Relaxed structures from a DFT study of HCl adsorbed on Ir(111) precovered with 5.8 O per nm²

They can include metastable forms and reference structures, such as a clean host or a free molecule. Learned potentials proposed many of the starting structures, and made any amorphous part.

A slab (ClHIr96O6), relaxed in rev-vdW-DF2 with the first 64 atoms held:
104
Lattice="10.9144 0 0 -5.4572 9.4522 0 0 0 27.5" pbc="T T F"
Ir 1.364 0.788 6
Ir 4.093 0.788 6
Ir 6.822 0.788 6
Ir 9.55 0.788 6
Ir 0 3.151 6
Ir 2.729 3.151 6
Ir 5.457 3.151 6
Ir 8.186 3.151 6
Ir -1.364 5.514 6
Ir 1.364 5.514 6
Ir 4.093 5.514 6
Ir 6.822 5.514 6
Ir -2.729 7.877 6
Ir 0 7.877 6
Ir 2.729 7.877 6
Ir 5.457 7.877 6
Ir 0 0 8.228
Ir 2.729 0 8.228
Ir 5.457 0 8.228
Ir 8.186 0 8.228
Ir -1.364 2.363 8.228
Ir 1.364 2.363 8.228
Ir 4.093 2.363 8.228
Ir 6.822 2.363 8.228
Ir -2.729 4.726 8.228
Ir 0 4.726 8.228
Ir 2.729 4.726 8.228
Ir 5.457 4.726 8.228
Ir -4.093 7.089 8.228
Ir -1.364 7.089 8.228
Ir 1.364 7.089 8.228
Ir 4.093 7.089 8.228
Ir 0 1.575 10.456
Ir 2.729 1.575 10.456
Ir 5.457 1.575 10.456
Ir 8.186 1.575 10.456
Ir -1.364 3.938 10.456
Ir 1.364 3.938 10.456
Ir 4.093 3.938 10.456
Ir 6.822 3.938 10.456
Ir -2.729 6.301 10.456
Ir 0 6.301 10.456
Ir 2.729 6.301 10.456
Ir 5.457 6.301 10.456
Ir -4.093 8.665 10.456
Ir -1.364 8.665 10.456
Ir 1.364 8.665 10.456
Ir 4.093 8.665 10.456
Ir 1.364 0.788 12.684
Ir 4.093 0.788 12.684
Ir 6.822 0.788 12.684
Ir 9.55 0.788 12.684
Ir 0 3.151 12.684
Ir 2.729 3.151 12.684
Ir 5.457 3.151 12.684
Ir 8.186 3.151 12.684
Ir -1.364 5.514 12.684
Ir 1.364 5.514 12.684
Ir 4.093 5.514 12.684
Ir 6.822 5.514 12.684
Ir -2.729 7.877 12.684
Ir 0 7.877 12.684
Ir 2.729 7.877 12.684
Ir 5.457 7.877 12.684
Ir 5.459 0.023 14.905
Ir 1.35 2.346 14.906
Ir -1.359 2.38 14.896
Ir 4.09 2.36 14.868
Ir 6.839 2.351 14.894
Ir 0.024 4.732 14.916
Ir 2.743 4.725 14.926
Ir 5.442 4.734 14.927
Ir 8.169 4.717 14.9
Ir -4.074 7.079 14.901
Ir -1.365 7.091 14.867
Ir 1.353 7.08 14.913
Ir 4.092 7.103 14.933
Ir -5.447 9.45 14.869
Ir -2.718 9.446 14.941
Ir 2.731 9.429 14.916
Ir 2.698 1.515 17.148
Ir -0.012 1.585 17.119
Ir 5.489 1.579 17.118
Ir 8.212 1.577 17.097
Ir -1.37 3.94 17.093
Ir 1.365 3.902 17.109
Ir 6.826 3.919 17.099
Ir -2.715 6.274 17.118
Ir 2.732 6.306 17.145
Ir 5.494 6.3 17.111
Ir -1.371 8.717 17.143
Ir 1.357 8.69 17.088
Ir 4.113 3.975 17.203
Ir 0.03 6.262 17.168
Ir -4.008 8.653 17.156
Ir 4.072 8.656 17.19
O 2.686 3.101 18.44
O 5.532 7.854 18.436
O 9.549 0.853 18.465
O 5.529 3.115 18.464
O -1.403 5.462 18.46
O 0.052 7.91 18.468
H 1.383 7.113 19.633
Cl 2.518 6.43 19.694

A slab (ClHIr96O6), relaxed in rev-vdW-DF2 with the first 64 atoms held:
104
Lattice="10.9144 0 0 -5.4572 9.4522 0 0 0 27.5" pbc="T T F"
Ir 1.364 0.788 6
Ir 4.093 0.788 6
Ir 6.822 0.788 6
Ir 9.55 0.788 6
Ir 0 3.151 6
Ir 2.729 3.151 6
Ir 5.457 3.151 6
Ir 8.186 3.151 6
Ir -1.364 5.514 6
Ir 1.364 5.514 6
Ir 4.093 5.514 6
Ir 6.822 5.514 6
Ir -2.729 7.877 6
Ir 0 7.877 6
Ir 2.729 7.877 6
Ir 5.457 7.877 6
Ir 0 0 8.228
Ir 2.729 0 8.228
Ir 5.457 0 8.228
Ir 8.186 0 8.228
Ir -1.364 2.363 8.228
Ir 1.364 2.363 8.228
Ir 4.093 2.363 8.228
Ir 6.822 2.363 8.228
Ir -2.729 4.726 8.228
Ir 0 4.726 8.228
Ir 2.729 4.726 8.228
Ir 5.457 4.726 8.228
Ir -4.093 7.089 8.228
Ir -1.364 7.089 8.228
Ir 1.364 7.089 8.228
Ir 4.093 7.089 8.228
Ir 0 1.575 10.456
Ir 2.729 1.575 10.456
Ir 5.457 1.575 10.456
Ir 8.186 1.575 10.456
Ir -1.364 3.938 10.456
Ir 1.364 3.938 10.456
Ir 4.093 3.938 10.456
Ir 6.822 3.938 10.456
Ir -2.729 6.301 10.456
Ir 0 6.301 10.456
Ir 2.729 6.301 10.456
Ir 5.457 6.301 10.456
Ir -4.093 8.665 10.456
Ir -1.364 8.665 10.456
Ir 1.364 8.665 10.456
Ir 4.093 8.665 10.456
Ir 1.364 0.788 12.684
Ir 4.093 0.788 12.684
Ir 6.822 0.788 12.684
Ir 9.55 0.788 12.684
Ir 0 3.151 12.684
Ir 2.729 3.151 12.684
Ir 5.457 3.151 12.684
Ir 8.186 3.151 12.684
Ir -1.364 5.514 12.684
Ir 1.364 5.514 12.684
Ir 4.093 5.514 12.684
Ir 6.822 5.514 12.684
Ir -2.729 7.877 12.684
Ir 0 7.877 12.684
Ir 2.729 7.877 12.684
Ir 5.457 7.877 12.684
Ir 0.004 0.002 14.869
Ir 2.716 0.003 14.925
Ir 5.466 -0.001 14.888
Ir 8.204 0.007 14.948
Ir 6.822 2.342 14.921
Ir -1.36 2.363 14.871
Ir 4.094 2.366 14.871
Ir -0.001 4.705 14.922
Ir 2.732 4.721 14.869
Ir 5.46 4.721 14.92
Ir 8.185 4.723 14.873
Ir -4.09 7.084 14.873
Ir -1.345 7.095 14.912
Ir 1.371 7.093 14.886
Ir 4.081 7.091 14.923
Ir 1.371 2.363 14.963
Ir 5.455 1.549 17.114
Ir 0.005 1.565 17.144
Ir -1.384 3.952 17.129
Ir 4.158 3.962 17.145
Ir 6.781 3.961 17.124
Ir 5.475 6.231 17.121
Ir -2.689 6.309 17.055
Ir -0.039 6.309 17.122
Ir 2.715 6.294 17.113
Ir -4.079 8.619 17.121
Ir -1.357 8.601 17.122
Ir 1.37 8.655 17.131
Ir 2.671 1.491 17.212
Ir 8.127 1.576 17.173
Ir 1.277 3.909 17.213
Ir 4.079 8.589 17.172
O 4.144 0.716 18.442
O 9.547 0.775 18.447
O 2.8 3.179 18.392
O 8.152 3.226 18.445
O 1.339 5.576 18.444
O 5.516 7.79 18.441
Cl 1.503 8.728 19.714
H 2.643 9.384 19.72

A slab (ClHIr96O6), relaxed in rev-vdW-DF2 with the first 64 atoms held:
104
Lattice="10.9144 0 0 -5.4572 9.4522 0 0 0 27.5" pbc="T T F"
Ir 1.364 0.788 6
Ir 4.093 0.788 6
Ir 6.822 0.788 6
Ir 9.55 0.788 6
Ir 0 3.151 6
Ir 2.729 3.151 6
Ir 5.457 3.151 6
Ir 8.186 3.151 6
Ir -1.364 5.514 6
Ir 1.364 5.514 6
Ir 4.093 5.514 6
Ir 6.822 5.514 6
Ir -2.729 7.877 6
Ir 0 7.877 6
Ir 2.729 7.877 6
Ir 5.457 7.877 6
Ir 0 0 8.228
Ir 2.729 0 8.228
Ir 5.457 0 8.228
Ir 8.186 0 8.228
Ir -1.364 2.363 8.228
Ir 1.364 2.363 8.228
Ir 4.093 2.363 8.228
Ir 6.822 2.363 8.228
Ir -2.729 4.726 8.228
Ir 0 4.726 8.228
Ir 2.729 4.726 8.228
Ir 5.457 4.726 8.228
Ir -4.093 7.089 8.228
Ir -1.364 7.089 8.228
Ir 1.364 7.089 8.228
Ir 4.093 7.089 8.228
Ir 0 1.575 10.456
Ir 2.729 1.575 10.456
Ir 5.457 1.575 10.456
Ir 8.186 1.575 10.456
Ir -1.364 3.938 10.456
Ir 1.364 3.938 10.456
Ir 4.093 3.938 10.456
Ir 6.822 3.938 10.456
Ir -2.729 6.301 10.456
Ir 0 6.301 10.456
Ir 2.729 6.301 10.456
Ir 5.457 6.301 10.456
Ir -4.093 8.665 10.456
Ir -1.364 8.665 10.456
Ir 1.364 8.665 10.456
Ir 4.093 8.665 10.456
Ir 1.364 0.788 12.684
Ir 4.093 0.788 12.684
Ir 6.822 0.788 12.684
Ir 9.55 0.788 12.684
Ir 0 3.151 12.684
Ir 2.729 3.151 12.684
Ir 5.457 3.151 12.684
Ir 8.186 3.151 12.684
Ir -1.364 5.514 12.684
Ir 1.364 5.514 12.684
Ir 4.093 5.514 12.684
Ir 6.822 5.514 12.684
Ir -2.729 7.877 12.684
Ir 0 7.877 12.684
Ir 2.729 7.877 12.684
Ir 5.457 7.877 12.684
Ir 0.004 0.002 14.891
Ir 8.187 0.01 14.949
Ir -1.344 2.352 14.903
Ir 1.371 2.36 14.927
Ir 4.092 2.358 14.871
Ir 6.823 2.359 14.925
Ir -2.72 4.723 14.872
Ir -0.025 4.728 14.944
Ir 2.718 4.729 14.868
Ir 5.46 4.741 14.893
Ir -4.089 7.093 14.869
Ir 1.361 7.1 14.877
Ir 4.086 7.082 14.921
Ir -2.729 9.432 14.921
Ir 0.006 9.451 14.877
Ir -1.357 7.091 14.95
Ir 0.054 1.559 17.11
Ir 2.738 1.586 17.101
Ir 5.464 1.62 17.137
Ir 8.196 1.566 17.122
Ir -1.365 3.877 17.111
Ir 1.406 3.897 17.11
Ir 4.08 3.94 17.06
Ir 6.746 3.927 17.063
Ir -2.711 6.258 17.139
Ir 2.727 6.271 17.127
Ir -4.09 8.64 17.113
Ir 4.049 8.648 17.124
Ir -0.055 6.23 17.222
Ir 5.398 6.264 17.215
Ir -1.43 8.625 17.212
Ir 1.424 8.701 17.158
O 4.093 0.846 18.434
O 1.406 5.446 18.448
O 6.87 5.454 18.431
O 0.076 7.911 18.414
O 5.441 7.929 18.434
O 8.662 2.872 18.759
H 9.4 2.446 19.286
Cl 0.276 1.509 19.462

A slab (ClHIr96O6), relaxed in rev-vdW-DF2 with the first 64 atoms held:
104
Lattice="10.9144 0 0 -5.4572 9.4522 0 0 0 27.5" pbc="T T F"
Ir 1.364 0.788 6
Ir 4.093 0.788 6
Ir 6.822 0.788 6
Ir 9.55 0.788 6
Ir 0 3.151 6
Ir 2.729 3.151 6
Ir 5.457 3.151 6
Ir 8.186 3.151 6
Ir -1.364 5.514 6
Ir 1.364 5.514 6
Ir 4.093 5.514 6
Ir 6.822 5.514 6
Ir -2.729 7.877 6
Ir 0 7.877 6
Ir 2.729 7.877 6
Ir 5.457 7.877 6
Ir 0 0 8.228
Ir 2.729 0 8.228
Ir 5.457 0 8.228
Ir 8.186 0 8.228
Ir -1.364 2.363 8.228
Ir 1.364 2.363 8.228
Ir 4.093 2.363 8.228
Ir 6.822 2.363 8.228
Ir -2.729 4.726 8.228
Ir 0 4.726 8.228
Ir 2.729 4.726 8.228
Ir 5.457 4.726 8.228
Ir -4.093 7.089 8.228
Ir -1.364 7.089 8.228
Ir 1.364 7.089 8.228
Ir 4.093 7.089 8.228
Ir 0 1.575 10.456
Ir 2.729 1.575 10.456
Ir 5.457 1.575 10.456
Ir 8.186 1.575 10.456
Ir -1.364 3.938 10.456
Ir 1.364 3.938 10.456
Ir 4.093 3.938 10.456
Ir 6.822 3.938 10.456
Ir -2.729 6.301 10.456
Ir 0 6.301 10.456
Ir 2.729 6.301 10.456
Ir 5.457 6.301 10.456
Ir -4.093 8.665 10.456
Ir -1.364 8.665 10.456
Ir 1.364 8.665 10.456
Ir 4.093 8.665 10.456
Ir 1.364 0.788 12.684
Ir 4.093 0.788 12.684
Ir 6.822 0.788 12.684
Ir 9.55 0.788 12.684
Ir 0 3.151 12.684
Ir 2.729 3.151 12.684
Ir 5.457 3.151 12.684
Ir 8.186 3.151 12.684
Ir -1.364 5.514 12.684
Ir 1.364 5.514 12.684
Ir 4.093 5.514 12.684
Ir 6.822 5.514 12.684
Ir -2.729 7.877 12.684
Ir 0 7.877 12.684
Ir 2.729 7.877 12.684
Ir 5.457 7.877 12.684
Ir 1.378 2.367 14.911
Ir 4.098 2.36 14.872
Ir 6.811 2.366 14.928
Ir 9.55 2.36 14.875
Ir -2.725 4.73 14.872
Ir -0.015 4.729 14.924
Ir 2.729 4.73 14.877
Ir 5.475 4.735 14.94
Ir -4.087 7.089 14.873
Ir -1.355 7.092 14.95
Ir 1.365 7.091 14.876
Ir 4.093 7.071 14.924
Ir -2.732 9.43 14.926
Ir 0.004 9.448 14.874
Ir 2.73 9.447 14.924
Ir 5.457 9.449 14.873
Ir 8.198 1.505 17.124
Ir 0.038 1.583 17.056
Ir 2.693 1.594 17.128
Ir 5.434 1.578 17.121
Ir -1.356 3.894 17.122
Ir 1.376 3.871 17.125
Ir 4.086 3.923 17.071
Ir -2.718 6.298 17.141
Ir 2.736 6.262 17.13
Ir -4.114 8.68 17.121
Ir 4.053 8.685 17.118
Ir 6.772 3.871 17.213
Ir -0.061 6.22 17.206
Ir 5.397 6.271 17.2
Ir -1.448 8.635 17.209
Ir 1.43 8.688 17.151
O 4.061 0.845 18.441
O 8.237 3.066 18.436
O 1.395 5.432 18.433
O 6.862 5.528 18.433
O 0.072 7.906 18.391
O 5.424 7.949 18.45
H 4.558 7.331 20.132
Cl 3.57 6.718 20.718

A slab (ClHIr96O6), relaxed in rev-vdW-DF2 with the first 64 atoms held:
104
Lattice="10.9144 0 0 -5.4572 9.4522 0 0 0 27.5" pbc="T T F"
Ir 1.364 0.788 6
Ir 4.093 0.788 6
Ir 6.822 0.788 6
Ir 9.55 0.788 6
Ir 0 3.151 6
Ir 2.729 3.151 6
Ir 5.457 3.151 6
Ir 8.186 3.151 6
Ir -1.364 5.514 6
Ir 1.364 5.514 6
Ir 4.093 5.514 6
Ir 6.822 5.514 6
Ir -2.729 7.877 6
Ir 0 7.877 6
Ir 2.729 7.877 6
Ir 5.457 7.877 6
Ir 0 0 8.228
Ir 2.729 0 8.228
Ir 5.457 0 8.228
Ir 8.186 0 8.228
Ir -1.364 2.363 8.228
Ir 1.364 2.363 8.228
Ir 4.093 2.363 8.228
Ir 6.822 2.363 8.228
Ir -2.729 4.726 8.228
Ir 0 4.726 8.228
Ir 2.729 4.726 8.228
Ir 5.457 4.726 8.228
Ir -4.093 7.089 8.228
Ir -1.364 7.089 8.228
Ir 1.364 7.089 8.228
Ir 4.093 7.089 8.228
Ir 0 1.575 10.456
Ir 2.729 1.575 10.456
Ir 5.457 1.575 10.456
Ir 8.186 1.575 10.456
Ir -1.364 3.938 10.456
Ir 1.364 3.938 10.456
Ir 4.093 3.938 10.456
Ir 6.822 3.938 10.456
Ir -2.729 6.301 10.456
Ir 0 6.301 10.456
Ir 2.729 6.301 10.456
Ir 5.457 6.301 10.456
Ir -4.093 8.665 10.456
Ir -1.364 8.665 10.456
Ir 1.364 8.665 10.456
Ir 4.093 8.665 10.456
Ir 1.364 0.788 12.684
Ir 4.093 0.788 12.684
Ir 6.822 0.788 12.684
Ir 9.55 0.788 12.684
Ir 0 3.151 12.684
Ir 2.729 3.151 12.684
Ir 5.457 3.151 12.684
Ir 8.186 3.151 12.684
Ir -1.364 5.514 12.684
Ir 1.364 5.514 12.684
Ir 4.093 5.514 12.684
Ir 6.822 5.514 12.684
Ir -2.729 7.877 12.684
Ir 0 7.877 12.684
Ir 2.729 7.877 12.684
Ir 5.457 7.877 12.684
Ir 8.186 0.003 14.873
Ir 4.088 2.341 14.921
Ir -1.361 2.359 14.92
Ir 1.365 2.363 14.883
Ir 6.825 2.359 14.871
Ir 0.004 4.722 14.885
Ir 2.734 4.724 14.933
Ir 5.461 4.723 14.868
Ir 8.175 4.728 14.929
Ir -4.073 7.098 14.939
Ir -1.361 7.095 14.868
Ir 1.349 7.09 14.921
Ir 4.094 7.089 14.869
Ir 5.457 9.433 14.924
Ir -2.722 9.451 14.869
Ir 5.47 0.003 14.954
Ir -0.051 1.583 17.12
Ir 2.712 1.577 17.116
Ir 8.245 1.595 17.144
Ir -1.367 3.865 17.119
Ir 1.39 3.941 17.111
Ir 6.797 3.94 17.118
Ir 4.077 3.954 17.116
Ir 0.004 6.272 17.114
Ir 2.753 6.254 17.111
Ir 5.452 6.287 17.067
Ir 4.096 8.623 17.122
Ir -1.349 8.661 17.14
Ir 5.37 1.553 17.209
Ir -2.778 6.238 17.211
Ir -4.155 8.632 17.213
Ir 1.312 8.579 17.207
O 6.889 0.815 18.391
O 1.331 0.859 18.439
O -1.31 5.431 18.432
O -2.681 7.891 18.436
O 5.431 3.208 18.458
O 2.775 7.807 18.455
Cl 1.336 3.908 19.731
H 2.46 4.553 19.878
